Relaxed surfaces of CsRbNi15In13Sb4 (R3m)

Miller indices refer to the conventional cell with roughly a = 5.3 Å, c = 82.3 Å. A slab's termination, or an adsorbate's site, needn't be the most stable one. Unless it was free, the lattice is the bulk crystal's, which may come from another functional.

A (0001) slab (1 Cs, 13 In, 15 Ni, 1 Rb and 4 Sb atoms), relaxed in r2SCAN+rVV10 with the first 22 atoms held:
34
Lattice="5.262 0 0 -2.631 4.557 0 0 0 41.6709" pbc="T T F"
In 2.631 1.519 12.396
In 0 0 14.303
In 0 3.038 14.3
Ni 0 1.519 16.439
Ni -1.315 3.797 16.439
Ni 1.315 3.797 16.439
In 2.631 1.519 16.463
In 0 0 18.59
In 0 3.038 18.59
Ni 0 1.519 20.731
In 2.631 1.519 20.732
Ni -1.315 3.797 20.731
Ni 1.315 3.797 20.731
In 0 0 22.872
In 0 3.038 22.874
Ni 0 1.518 25.024
In 2.631 1.519 25.001
Ni -1.316 3.798 25.024
Ni 1.316 3.798 25.024
In 0 0 27.162
In 0 3.038 27.16
In 2.631 1.519 29.079
Rb 2.631 1.519 7.988
Sb 0 0 10.093
Sb 0 3.038 10.093
Ni 0 1.519 12.131
Ni -1.316 3.798 12.131
Ni 1.316 3.798 12.131
Ni 0 1.519 29.332
Ni -1.315 3.797 29.332
Ni 1.315 3.797 29.332
Sb 0 0 31.368
Sb 0 3.038 31.368
Cs 2.631 1.519 33.69

A (01-12) slab (3 Cs, 39 In, 45 Ni, 3 Rb and 12 Sb atoms), relaxed in r2SCAN+rVV10 with the first 37 atoms held:
102
Lattice="5.262 0 0 0 27.5702 0 0 0 29.6298" pbc="T T F"
Sb 2.631 9.73 12.381
In 0 26.566 12.72
Ni 2.631 26.566 12.719
Sb 2.631 15.817 13.056
In 0 3.239 13.19
Ni 2.631 3.262 13.194
In 2.631 20.009 13.521
In 0 7.292 13.639
Ni 2.631 7.548 13.668
Ni 1.318 17.762 14.035
Ni 3.944 17.762 14.035
In 2.631 24.27 13.993
Cs 0 11.668 14.124
In 2.631 0.956 14.465
Ni 1.315 22.049 14.511
Ni 3.947 22.049 14.511
Sb 0 15.668 14.568
In 2.631 5.22 14.938
In 0 19.839 15.03
Ni 1.315 26.315 14.984
Ni 3.947 26.315 14.984
Sb 2.631 9.397 15.401
Ni 1.316 3.012 15.457
Ni 3.946 3.012 15.457
In 0 24.103 15.503
Ni 1.316 7.297 15.932
Ni 3.946 7.297 15.932
Rb 2.631 13.599 15.867
In 0 0.791 15.975
Ni 0 17.511 16.303
In 2.631 17.779 16.33
In 0 5.051 16.447
Ni 0 21.798 16.776
In 2.631 21.821 16.778
Sb 0 9.228 16.911
Ni 0 26.064 17.248
In 2.631 26.064 17.249
Cs 2.631 11.082 8.025
Sb 0 16.93 8.03
In 2.631 27.037 8.261
Ni 0 26.949 8.457
In 2.631 3.73 8.725
Ni 0 3.732 8.876
In 2.631 7.563 9.113
In 0 20.529 9.128
Ni 0 7.978 9.242
In 0 24.633 9.455
Sb 2.631 16.237 9.638
Ni 1.291 18.321 9.618
Ni 3.971 18.321 9.618
In 0 1.457 9.882
Ni 1.275 22.528 10.159
Ni 3.987 22.528 10.159
In 0 5.752 10.339
In 2.631 20.346 10.472
Ni 1.303 26.789 10.495
Ni 3.959 26.789 10.495
Sb 0 9.963 10.617
Rb 0 14.157 10.927
Ni 1.311 3.5 10.976
Ni 3.951 3.5 10.976
In 2.631 24.591 10.967
Ni 1.298 7.834 11.449
Ni 3.964 7.834 11.449
In 2.631 1.278 11.456
Ni 2.631 17.956 11.773
In 0 18.235 11.838
In 2.631 5.582 11.91
In 0 22.318 12.346
Ni 2.631 22.297 12.265
In 2.631 2.722 17.628
Ni 0 2.741 17.708
Sb 0 15.274 17.76
In 2.631 6.816 18.128
In 0 19.5 18.055
Ni 0 7.085 18.195
Ni 1.334 17.252 18.533
Ni 3.928 17.252 18.533
In 0 23.78 18.539
In 0 0.45 19.049
Ni 1.326 21.588 18.996
Ni 3.936 21.588 18.996
Cs 2.631 11.076 19.104
Sb 2.631 15.142 19.441
Ni 1.339 25.837 19.395
Ni 3.922 25.837 19.395
In 0 4.672 19.492
In 2.631 19.351 19.629
Ni 1.361 2.495 19.826
Ni 3.901 2.495 19.826
In 2.631 23.734 20.094
Ni 1.341 6.685 20.342
Ni 3.921 6.685 20.342
In 2.631 0.3 20.361
Sb 0 8.759 20.357
Ni 2.631 17.155 20.771
In 2.631 4.485 20.857
In 0 17.654 20.865
Ni 2.631 21.422 21.06
In 0 21.374 21.232
Sb 2.631 8.026 21.963
Rb 0 14.397 22.002

A (10-11) slab (3 Cs, 39 In, 45 Ni, 3 Rb and 12 Sb atoms), relaxed in r2SCAN+rVV10 with the first 38 atoms held:
102
Lattice="5.262 0 0 -2.631 27.4444 0 0 0 29.8046" pbc="T T F"
In 0 8.839 12.515
Ni 2.631 9.096 12.501
In 0 4.767 12.74
Ni 2.631 4.791 12.74
In 0 0.505 12.977
Ni 2.631 0.504 12.976
Ni 0 23.663 13.214
In 2.631 23.687 13.213
In 2.631 19.626 13.438
Ni 0 19.357 13.456
Rb 2.631 15.427 13.671
Sb 2.631 11.206 13.905
In 2.631 7.01 14.137
In 2.631 2.726 14.375
In 0 25.895 14.612
Ni 1.316 9.222 14.775
Ni 3.946 9.222 14.775
In 0 21.614 14.849
Ni 1.316 4.917 15.013
Ni 3.946 4.917 15.013
Sb 0 17.403 15.082
Ni 1.315 0.631 15.252
Ni 3.947 0.631 15.252
Sb 0 11.288 15.421
Ni -1.316 23.789 15.489
Ni 1.316 23.789 15.489
In 0 7.092 15.654
Ni -1.313 19.483 15.726
Ni 1.313 19.483 15.726
In 0 2.812 15.891
In 2.631 25.979 16.128
In 2.631 21.696 16.366
Sb 2.631 17.506 16.598
Cs 2.631 13.487 16.821
In 2.631 9.091 17.065
Ni 0 9.348 17.05
Ni 0 5.043 17.29
In 2.631 5.019 17.29
Rb 0 16.34 7.749
In 2.631 4.512 8.252
Ni 0 4.571 8.433
In 2.631 0.221 8.486
Ni 0 0.238 8.649
In 0 23.455 8.726
Sb 0 10.346 8.794
In 0 19.655 8.903
Ni 2.631 23.428 8.873
Ni 2.631 19.178 8.999
In 0 6.817 9.533
In 0 2.458 9.782
In 2.631 25.617 10.046
Sb 2.631 17.101 10.237
In 2.631 21.333 10.226
Ni 1.296 8.874 10.316
Ni 3.966 8.874 10.316
Sb 2.631 10.938 10.439
Ni 1.299 4.65 10.494
Ni 3.963 4.65 10.494
Ni 1.31 0.374 10.746
Ni 3.952 0.374 10.746
Ni -1.315 23.53 10.991
Ni 1.315 23.53 10.991
In 2.631 6.811 11.097
Ni -1.338 19.194 11.219
Ni 1.338 19.194 11.219
In 2.631 2.565 11.36
Cs 0 13.178 11.608
In 0 25.72 11.6
In 0 21.408 11.812
Sb 0 17.205 11.905
In 2.631 0.762 17.428
Ni 0 0.763 17.532
Ni 2.631 23.943 17.75
In 0 23.961 17.674
In 0 19.857 17.946
Ni 2.631 19.572 18.004
Sb 0 11.482 18.626
In 0 7.275 18.735
Rb 0 15.809 18.869
In 0 2.974 18.989
In 2.631 26.169 19.216
Ni 1.336 9.47 19.294
Ni 3.926 9.47 19.294
Ni 1.335 5.137 19.44
Ni 3.927 5.137 19.44
In 2.631 21.919 19.425
Ni 1.372 0.884 19.633
Ni 3.89 0.884 19.633
Ni -1.272 24.08 19.878
Ni 1.272 24.08 19.878
Sb 2.631 17.797 20.116
Ni -1.286 19.865 20.167
Ni 1.286 19.865 20.167
In 2.631 3.055 20.316
Sb 2.631 11.515 20.286
In 2.631 7.152 20.379
In 0 26.246 20.524
In 0 22.038 20.799
Ni 2.631 9.371 21.46
In 0 8.996 21.603
Sb 0 18.464 21.753
Cs 0 12.563 22.757

A (10-11) slab (5 Cs, 65 In, 75 Ni, 5 Rb and 20 Sb atoms), relaxed in r2SCAN+rVV10 with the first 38 atoms held:
170
Lattice="5.262 0 0 -2.631 27.4444 0 0 0 38.9045" pbc="T T F"
In 2.631 9.091 17.065
Ni 0 9.348 17.05
Ni 0 5.043 17.29
In 2.631 5.019 17.29
Ni 0 0.757 17.526
In 2.631 0.757 17.527
In 0 23.939 17.763
Ni 2.631 23.915 17.764
Ni 2.631 19.609 18.006
In 0 19.879 17.988
Rb 0 15.679 18.221
Sb 0 11.458 18.455
In 0 7.262 18.687
In 0 2.978 18.925
In 2.631 26.147 19.162
Ni 1.315 9.474 19.325
Ni 3.947 9.474 19.325
In 2.631 21.866 19.399
Ni 1.315 5.169 19.563
Ni 3.947 5.169 19.563
Sb 2.631 17.655 19.632
Ni 1.316 0.883 19.802
Ni 3.946 0.883 19.802
Sb 2.631 11.54 19.971
Ni -1.315 24.041 20.039
Ni 1.315 24.041 20.039
In 2.631 7.344 20.204
Ni -1.318 19.735 20.276
Ni 1.318 19.735 20.276
In 2.631 3.064 20.441
In 0 26.231 20.678
In 0 21.948 20.916
Sb 0 17.758 21.148
Cs 0 13.739 21.371
In 0 9.343 21.615
Ni 2.631 9.6 21.6
In 0 5.272 21.84
Ni 2.631 5.295 21.84
Rb 0 16.574 7.506
In 2.631 4.425 8.31
Ni 0 4.485 8.486
In 2.631 0.167 8.576
Sb 0 10.105 8.643
Ni 0 0.188 8.73
In 0 23.447 8.794
Ni 2.631 19.25 8.92
In 0 19.754 8.884
Ni 2.631 23.417 8.93
In 0 6.738 9.553
In 0 2.404 9.874
Sb 2.631 17.125 10.062
In 2.631 25.581 10.143
Sb 2.631 10.847 10.248
Ni 1.275 8.802 10.329
Ni 3.987 8.802 10.329
In 2.631 21.325 10.278
Ni 1.299 4.603 10.553
Ni 3.963 4.603 10.553
Ni 1.308 0.333 10.835
Ni 3.954 0.333 10.835
In 2.631 6.759 11.122
Ni -1.314 23.494 11.066
Ni 1.314 23.494 11.066
Cs 0 13.16 11.246
Ni -1.348 19.158 11.171
Ni 1.348 19.158 11.171
In 2.631 2.53 11.428
In 0 25.679 11.68
Sb 0 17.162 11.777
In 0 21.351 11.845
Ni 2.631 9.079 12.436
In 0 8.852 12.566
In 0 4.756 12.81
Ni 2.631 4.764 12.805
Ni 2.631 0.479 13.043
In 0 0.481 13.076
Ni 0 23.596 13.273
In 2.631 23.628 13.299
Rb 2.631 15.363 13.375
Ni 0 19.227 13.4
In 2.631 19.502 13.432
Sb 2.631 11.221 13.627
In 2.631 7.041 14.137
In 2.631 2.714 14.443
In 0 25.863 14.672
Ni 1.342 9.28 14.766
Ni 3.92 9.28 14.766
In 0 21.534 14.852
Ni 1.321 4.933 15.038
Ni 3.941 4.933 15.038
Sb 0 17.323 15.008
Ni 1.318 0.614 15.296
Ni 3.944 0.614 15.296
Sb 0 11.321 15.329
Ni -1.306 23.742 15.521
Ni 1.306 23.742 15.521
In 0 7.123 15.643
Ni -1.3 19.418 15.717
Ni 1.3 19.418 15.717
In 0 2.814 15.899
In 2.631 25.953 16.141
In 2.631 21.652 16.364
Sb 2.631 17.462 16.574
Cs 2.631 13.451 16.677
In 0 1.012 22.027
Ni 2.631 1.011 22.049
Ni 0 24.144 22.299
In 2.631 24.162 22.278
Ni 0 19.797 22.62
In 2.631 20.056 22.57
Rb 2.631 15.969 22.957
Sb 2.631 11.735 23.057
In 2.631 7.547 23.242
In 2.631 3.249 23.449
In 0 26.389 23.68
Ni 1.307 9.767 23.911
Ni 3.955 9.767 23.911
In 0 22.071 23.962
Ni 1.296 5.451 24.063
Ni 3.966 5.451 24.063
Ni 1.3 1.142 24.268
Ni 3.962 1.142 24.268
Sb 0 17.861 24.34
Ni -1.334 24.269 24.532
Ni 1.334 24.269 24.532
Sb 0 11.818 24.655
In 0 7.646 24.773
In 0 3.331 24.926
Ni -1.338 19.926 24.882
Ni 1.338 19.926 24.882
In 2.631 26.493 25.145
In 2.631 22.176 25.49
Sb 2.631 18.016 26.045
In 2.631 5.534 26.228
In 2.631 9.62 26.221
Ni 0 5.562 26.347
Ni 0 9.897 26.259
Cs 2.631 13.953 26.298
In 2.631 1.274 26.441
Ni 0 1.279 26.555
In 0 24.485 26.71
Ni 2.631 24.474 26.795
In 0 20.413 27.086
Ni 2.631 20.176 27.215
In 0 7.764 27.836
Sb 0 11.938 27.913
In 0 3.488 28.01
In 2.631 26.708 28.24
Rb 0 16.373 28.318
Ni 1.369 5.624 28.426
Ni 3.893 5.624 28.426
Ni 1.347 9.92 28.496
Ni 3.915 9.92 28.496
In 2.631 22.507 28.545
Ni 1.375 1.414 28.653
Ni 3.887 1.414 28.653
Ni -1.265 24.65 28.923
Ni 1.265 24.65 28.923
Ni -1.273 20.482 29.333
Ni 1.273 20.482 29.333
In 2.631 3.562 29.353
Sb 2.631 18.435 29.423
In 2.631 7.581 29.496
Sb 2.631 11.91 29.602
In 0 26.803 29.571
In 0 22.66 29.936
Ni 2.631 9.731 30.685
In 0 9.308 30.772
Sb 0 19.225 31.035
Cs 0 12.714 32.165

A (01-15) slab (3 Cs, 39 In, 45 Ni, 3 Rb and 12 Sb atoms), relaxed in r2SCAN+rVV10 with the first 49 atoms held:
102
Lattice="5.262 0 0 2.631 28.4354 0 0 0 30.5791" pbc="T T F"
Rb 2.631 13.915 12.483
Ni 3.947 22.473 12.49
Ni 6.577 22.473 12.49
In 2.631 2.897 12.581
Ni 5.262 2.92 12.589
In 5.262 20.21 12.651
Sb 5.262 9.434 12.817
In 5.262 0.44 13.477
Ni 5.262 17.708 13.537
In 2.631 17.969 13.606
Ni 3.947 26.61 13.637
Ni 6.577 26.61 13.637
In 2.631 6.827 13.671
Ni 5.262 7.075 13.74
In 5.262 24.343 13.797
Sb 5.262 15.336 14.453
In 5.262 4.575 14.623
In 2.631 21.887 14.692
Ni 5.262 21.865 14.686
Ni 1.315 2.311 14.783
Ni 3.947 2.311 14.783
Cs 2.631 11.069 14.846
In 2.631 0.036 14.941
In 5.262 19.4 15.579
Sb 5.262 8.624 15.745
Ni 3.949 17.1 15.728
Ni 6.575 17.1 15.728
In 2.631 26.002 15.833
Ni 5.262 26.001 15.832
Ni 1.315 6.466 15.935
Ni 3.947 6.466 15.935
Sb 2.631 14.948 15.922
In 2.631 4.167 16.086
In 5.262 23.532 16.724
Rb 5.262 12.698 16.874
Ni 3.946 21.256 16.882
Ni 6.578 21.256 16.882
Ni 2.631 1.702 16.98
In 5.262 1.68 16.973
In 2.631 18.992 17.042
Sb 2.631 8.217 17.208
Ni 2.631 16.491 17.928
In 5.262 27.658 17.868
In 5.262 16.752 17.998
Ni 3.946 25.392 18.028
Ni 6.578 25.392 18.028
In 5.262 5.61 18.062
Ni 2.631 5.858 18.131
In 2.631 23.126 18.188
In 5.262 3.985 8.253
Ni 2.631 3.895 8.426
In 2.631 1.435 8.938
Cs 5.262 11.636 8.909
In 5.262 7.886 9.246
In 2.631 25.423 9.396
Ni 2.631 8.221 9.455
Ni 3.943 27.724 9.474
Ni 6.581 27.724 9.474
Sb 2.631 17.098 9.748
In 2.631 5.818 10.069
In 5.262 23.151 10.308
Ni 1.338 3.463 10.427
Ni 3.924 3.463 10.427
Ni 2.631 23.144 10.476
In 5.262 1.237 10.556
Sb 2.631 9.942 11.15
In 2.631 20.606 11.103
Sb 5.262 16.261 11.218
Ni 3.924 18.363 11.44
Ni 6.6 18.363 11.44
In 5.262 27.119 11.525
Ni 2.631 27.176 11.456
Ni 1.332 7.687 11.586
Ni 3.93 7.687 11.586
In 5.262 5.396 11.662
In 2.631 24.747 12.442
In 5.262 20.768 18.995
Ni 1.28 1.071 19.063
Ni 3.982 1.071 19.063
In 2.631 3.289 19.056
Sb 2.631 14.123 19.074
Ni 2.631 20.687 19.075
In 2.631 27.281 19.388
Cs 5.262 9.738 19.718
In 2.631 18.205 19.983
Ni 3.974 15.97 20.125
Ni 6.55 15.97 20.125
Ni 2.631 24.756 20.09
Ni 1.294 5.139 20.221
Ni 3.968 5.139 20.221
In 5.262 24.75 20.218
In 5.262 2.888 20.381
Sb 2.631 7.202 20.503
Sb 5.262 13.762 20.747
Ni 3.95 20.189 21.055
Ni 6.574 20.189 21.055
In 2.631 22.458 21.186
In 5.262 18.108 21.767
Sb 5.262 6.273 21.992
Ni 5.262 15.69 22.26
In 2.631 16.104 22.471
Rb 2.631 12.71 23.137

A (10-14) slab (3 Cs, 39 In, 45 Ni, 3 Rb and 12 Sb atoms), relaxed in r2SCAN+rVV10 with the first 52 atoms held:
102
Lattice="5.262 0 0 0 28.0679 0 0 0 31.584" pbc="T T F"
In 0 26.635 12.548
Ni 0 5.178 12.639
In 2.631 5.155 12.643
Sb 0 11.697 12.748
Sb 2.631 18.003 12.906
Ni 1.318 20.16 13.204
Ni 3.944 20.16 13.204
In 0 22.447 13.476
Ni 0 0.986 13.567
In 2.631 0.987 13.567
In 0 7.594 13.658
Ni 1.315 9.88 13.929
Ni 3.947 9.88 13.929
Sb 2.631 12.024 14.232
Sb 0 18.35 14.385
Ni 0 24.864 14.496
In 2.631 24.887 14.491
In 0 3.405 14.587
Ni 1.315 5.671 14.862
Ni 3.947 5.671 14.862
In 2.631 7.921 15.141
Cs 0 14.42 15.256
Ni 0 20.654 15.433
In 2.631 20.917 15.372
In 0 27.293 15.514
Ni 1.316 1.48 15.792
Ni 3.946 1.48 15.792
In 2.631 3.736 16.069
In 0 10.122 16.209
Ni 2.631 10.374 16.154
Rb 2.631 16.81 16.282
In 0 23.107 16.442
Ni 1.316 25.357 16.721
Ni 3.946 25.357 16.721
In 2.631 27.621 16.997
In 0 6.141 17.092
Ni 2.631 6.164 17.088
Sb 2.631 12.683 17.197
Sb 0 18.99 17.355
Ni 1.313 21.146 17.653
Ni 3.949 21.146 17.653
In 2.631 23.434 17.925
In 0 1.973 18.016
Ni 2.631 1.973 18.016
In 2.631 8.58 18.107
Ni 1.316 10.867 18.378
Ni 3.946 10.867 18.378
Sb 0 13.01 18.681
Sb 2.631 19.336 18.834
In 0 25.873 18.94
Ni 2.631 25.85 18.945
In 2.631 4.392 19.036
Sb 2.631 9.966 7.865
In 0 4.147 8.276
Ni 2.631 4.191 8.488
In 2.631 6.627 9.158
Sb 0 10.845 9.34
Ni 1.34 8.788 9.622
Ni 3.922 8.788 9.622
In 2.631 2.255 10.127
Cs 2.631 13.136 10.443
Ni 1.338 4.641 10.453
Ni 3.924 4.641 10.453
Rb 0 17.004 10.541
In 0 6.883 10.705
In 0 20.364 10.88
Ni 2.631 19.829 11.155
In 2.631 26.325 11.19
Ni 1.336 0.498 11.466
Ni 3.926 0.498 11.466
In 0 2.739 11.611
Ni 0 9.444 11.69
In 2.631 9.149 11.807
In 2.631 22.245 11.802
Ni 1.341 24.412 12.386
Ni 3.921 24.412 12.386
Ni 1.298 6.63 19.185
Ni 3.964 6.63 19.185
In 0 8.8 19.77
In 0 21.899 19.764
In 2.631 0.21 19.949
Ni 2.631 21.582 19.895
Ni 1.302 2.48 20.195
Ni 3.96 2.48 20.195
Ni 0 11.206 20.434
In 0 4.876 20.52
In 2.631 10.747 20.707
In 2.631 24.119 20.877
Cs 2.631 14.305 21.077
Rb 0 18.221 21.071
Ni 1.298 26.356 21.137
Ni 3.964 26.356 21.137
In 0 0.577 21.512
Ni 1.29 22.205 21.956
Ni 3.972 22.205 21.956
Ni 0 2.994 22.181
Sb 2.631 20.163 22.299
In 2.631 2.985 22.386
In 0 24.357 22.425
Ni 0 26.749 23.156
In 2.631 26.823 23.332
Sb 0 21.095 23.762

A (10-14) slab (5 Cs, 65 In, 75 Ni, 5 Rb and 20 Sb atoms), relaxed in r2SCAN+rVV10 with the first 52 atoms held:
170
Lattice="5.262 0 0 0 28.0679 0 0 0 40.4819" pbc="T T F"
In 2.631 27.621 16.997
In 0 6.141 17.092
Ni 2.631 6.164 17.088
Sb 2.631 12.683 17.197
Sb 0 18.99 17.355
Ni 1.313 21.146 17.653
Ni 3.949 21.146 17.653
In 2.631 23.434 17.925
In 0 1.973 18.016
Ni 2.631 1.973 18.016
In 2.631 8.58 18.107
Ni 1.316 10.867 18.378
Ni 3.946 10.867 18.378
Sb 0 13.01 18.681
Sb 2.631 19.336 18.834
In 0 25.873 18.94
Ni 2.631 25.85 18.945
In 2.631 4.392 19.036
Ni 1.316 6.657 19.311
Ni 3.946 6.657 19.311
In 0 8.907 19.59
Cs 2.631 15.407 19.705
In 0 21.903 19.82
Ni 2.631 21.64 19.882
In 2.631 0.211 19.963
Ni 1.315 2.466 20.241
Ni 3.947 2.466 20.241
In 0 4.723 20.518
Ni 0 11.36 20.603
In 2.631 11.109 20.658
Rb 0 17.797 20.731
In 2.631 24.094 20.891
Ni 1.315 26.343 21.17
Ni 3.947 26.343 21.17
In 0 0.54 21.446
In 2.631 7.128 21.541
Ni 0 7.151 21.537
Sb 0 13.669 21.646
Sb 2.631 19.976 21.804
Ni 1.318 22.133 22.102
Ni 3.944 22.133 22.102
In 0 24.42 22.374
Ni 0 2.959 22.465
In 2.631 2.96 22.465
In 0 9.567 22.556
Ni 1.315 11.853 22.827
Ni 3.947 11.853 22.827
Sb 2.631 13.997 23.13
Sb 0 20.323 23.283
Ni 0 26.837 23.394
In 2.631 26.86 23.389
In 0 5.378 23.485
Sb 2.631 9.811 7.796
In 0 4.046 8.322
Ni 2.631 4.093 8.526
In 2.631 6.529 9.151
Sb 0 10.733 9.255
Ni 1.352 8.691 9.597
Ni 3.91 8.691 9.597
Rb 0 17.367 9.832
In 2.631 2.195 10.185
Cs 2.631 13.117 10.289
Ni 1.343 4.574 10.496
Ni 3.918 4.574 10.496
In 0 6.792 10.7
In 0 20.573 10.85
Ni 2.631 20.004 10.982
In 2.631 26.306 11.26
Ni 1.37 0.481 11.588
Ni 3.892 0.481 11.588
Ni 0 9.296 11.634
In 0 2.692 11.662
In 2.631 9.072 11.803
In 2.631 22.33 11.786
Sb 2.631 17.995 12.373
Sb 0 11.581 12.503
Ni 1.362 24.428 12.505
Ni 3.9 24.428 12.505
In 0 26.605 12.554
Ni 0 5.116 12.69
In 2.631 5.098 12.71
Ni 1.359 20.183 13.168
Ni 3.903 20.183 13.168
In 0 22.42 13.474
Ni 0 0.963 13.619
In 0 7.577 13.641
In 2.631 0.994 13.731
Ni 1.296 9.876 13.904
Ni 3.965 9.876 13.904
Sb 2.631 11.997 14.134
Sb 0 18.319 14.071
Ni 0 24.851 14.545
In 0 3.398 14.642
In 2.631 24.903 14.649
Cs 0 14.473 14.828
Ni 1.313 5.671 14.882
Ni 3.949 5.671 14.882
In 2.631 7.93 15.137
Ni 0 20.57 15.391
In 2.631 20.89 15.35
In 0 27.288 15.566
Ni 1.3 1.482 15.845
Ni 3.962 1.482 15.845
Rb 2.631 16.981 15.995
In 2.631 3.736 16.084
Ni 2.631 10.395 16.117
In 0 10.172 16.186
In 0 23.069 16.443
Ni 1.295 25.352 16.77
Ni 3.967 25.352 16.77
Ni 1.34 7.649 23.705
Ni 3.922 7.649 23.705
In 2.631 9.94 24.032
In 2.631 22.821 24.289
In 0 1.194 24.406
Cs 0 16.292 24.38
Ni 0 22.606 24.36
Ni 1.319 3.453 24.656
Ni 3.943 3.453 24.656
In 2.631 5.708 24.91
In 0 12.149 25.124
Ni 2.631 12.447 25.092
In 0 25.061 25.344
Ni 1.321 27.319 25.599
Ni 3.941 27.319 25.599
Rb 2.631 18.608 25.747
In 2.631 1.53 25.841
In 0 8.107 25.815
Ni 2.631 8.164 25.921
Sb 0 20.959 26.324
Sb 2.631 14.73 26.383
Ni 1.332 23.091 26.566
Ni 3.93 23.091 26.566
In 0 3.973 26.823
In 2.631 25.396 26.825
Ni 2.631 3.972 26.864
In 2.631 10.619 26.998
Ni 1.281 12.86 27.3
Ni 3.981 12.86 27.3
In 0 27.866 27.771
Ni 2.631 27.857 27.789
In 2.631 6.399 27.875
Ni 1.278 8.603 27.943
Ni 3.984 8.603 27.943
Sb 2.631 21.384 27.965
Sb 0 15.015 28.088
In 0 10.705 28.667
In 0 23.912 28.656
In 2.631 2.223 28.793
Ni 2.631 23.669 28.834
Ni 1.297 4.494 29.016
Ni 3.965 4.494 29.016
In 0 6.892 29.339
Ni 0 13.017 29.491
In 2.631 12.506 29.632
In 2.631 26.162 29.768
Ni 1.295 0.316 29.979
Ni 3.967 0.316 29.979
Rb 0 20.184 30.13
In 0 2.604 30.328
Cs 2.631 15.878 30.716
Ni 1.278 24.256 30.864
Ni 3.984 24.256 30.864
Ni 0 5.022 31.003
In 2.631 5.01 31.207
Sb 2.631 22.236 31.277
In 0 26.416 31.31
Ni 0 0.742 32.001
In 2.631 0.82 32.171
Sb 0 23.222 32.722

A (01-12) slab (3 Cs, 39 In, 45 Ni, 3 Rb and 12 Sb atoms), relaxed in r2SCAN+rVV10 with the first 37 atoms held:
102
Lattice="5.262 0 0 0 27.5702 0 0 0 29.6396" pbc="T T F"
In 2.631 5.553 12.391
In 0 22.323 12.722
Ni 2.631 22.3 12.719
Sb 2.631 9.73 12.854
In 0 26.566 13.193
Ni 2.631 26.566 13.192
Sb 2.631 15.817 13.529
In 0 3.239 13.663
Ni 2.631 3.262 13.667
In 2.631 20.009 13.994
In 0 7.292 14.112
Ni 2.631 7.548 14.141
Ni 1.318 17.762 14.507
Ni 3.944 17.762 14.507
In 2.631 24.27 14.466
Cs 0 11.668 14.597
In 2.631 0.956 14.938
Sb 0 15.668 15.041
Ni 1.315 22.049 14.984
Ni 3.947 22.049 14.984
In 2.631 5.22 15.411
In 0 19.839 15.503
Ni 1.315 26.315 15.457
Ni 3.947 26.315 15.457
Ni 1.316 3.012 15.93
Ni 3.946 3.012 15.93
Sb 2.631 9.397 15.874
In 0 24.103 15.976
Rb 2.631 13.599 16.34
In 0 0.791 16.448
Ni 1.316 7.297 16.405
Ni 3.946 7.297 16.405
Ni 0 17.511 16.776
In 2.631 17.779 16.803
In 0 5.051 16.92
Ni 0 21.798 17.248
In 2.631 21.821 17.251
Cs 2.631 12.99 7.711
Sb 0 10.015 8.238
In 2.631 22.77 8.261
Ni 0 22.688 8.45
Sb 0 16.72 8.585
In 2.631 27.09 8.725
Ni 0 27.053 8.891
In 2.631 3.755 9.197
Ni 0 3.752 9.361
In 0 20.38 9.44
In 2.631 7.952 9.54
Ni 0 8.099 9.696
In 0 24.759 9.874
Ni 1.285 18.252 10.09
Ni 3.977 18.252 10.09
Sb 2.631 16.167 10.188
In 0 1.473 10.393
Ni 1.304 22.523 10.494
Ni 3.958 22.523 10.494
In 0 5.803 10.793
In 2.631 20.308 10.965
Ni 1.311 26.801 10.972
Ni 3.951 26.801 10.972
Sb 0 10.073 11.207
Ni 1.302 3.533 11.442
Ni 3.96 3.533 11.442
Rb 0 13.987 11.417
In 2.631 24.582 11.457
In 2.631 1.302 11.93
Ni 1.295 7.857 11.889
Ni 3.967 7.857 11.889
Ni 2.631 17.946 12.245
In 0 18.219 12.313
Sb 0 9.178 17.586
In 2.631 26.061 17.621
Ni 0 26.049 17.716
In 2.631 2.71 18.109
Ni 0 2.715 18.195
Sb 0 15.289 18.248
In 0 19.481 18.546
In 2.631 6.762 18.561
Ni 0 6.985 18.717
Ni 1.342 17.26 19.01
Ni 3.92 17.26 19.01
In 0 23.777 19.06
Ni 1.318 21.583 19.385
Ni 3.944 21.583 19.385
In 0 0.369 19.527
Cs 2.631 10.954 19.759
Ni 1.392 25.796 19.82
Ni 3.87 25.796 19.82
In 0 4.623 20.008
Sb 2.631 15.172 19.952
In 2.631 19.55 20.226
Ni 1.338 2.42 20.296
Ni 3.924 2.42 20.296
In 2.631 23.581 20.387
Ni 1.458 6.557 20.792
Ni 3.804 6.557 20.792
In 2.631 0.261 20.855
Sb 0 8.493 20.862
Ni 2.631 17.283 21.187
In 0 17.796 21.31
In 2.631 4.34 21.391
Rb 0 14.586 22.48
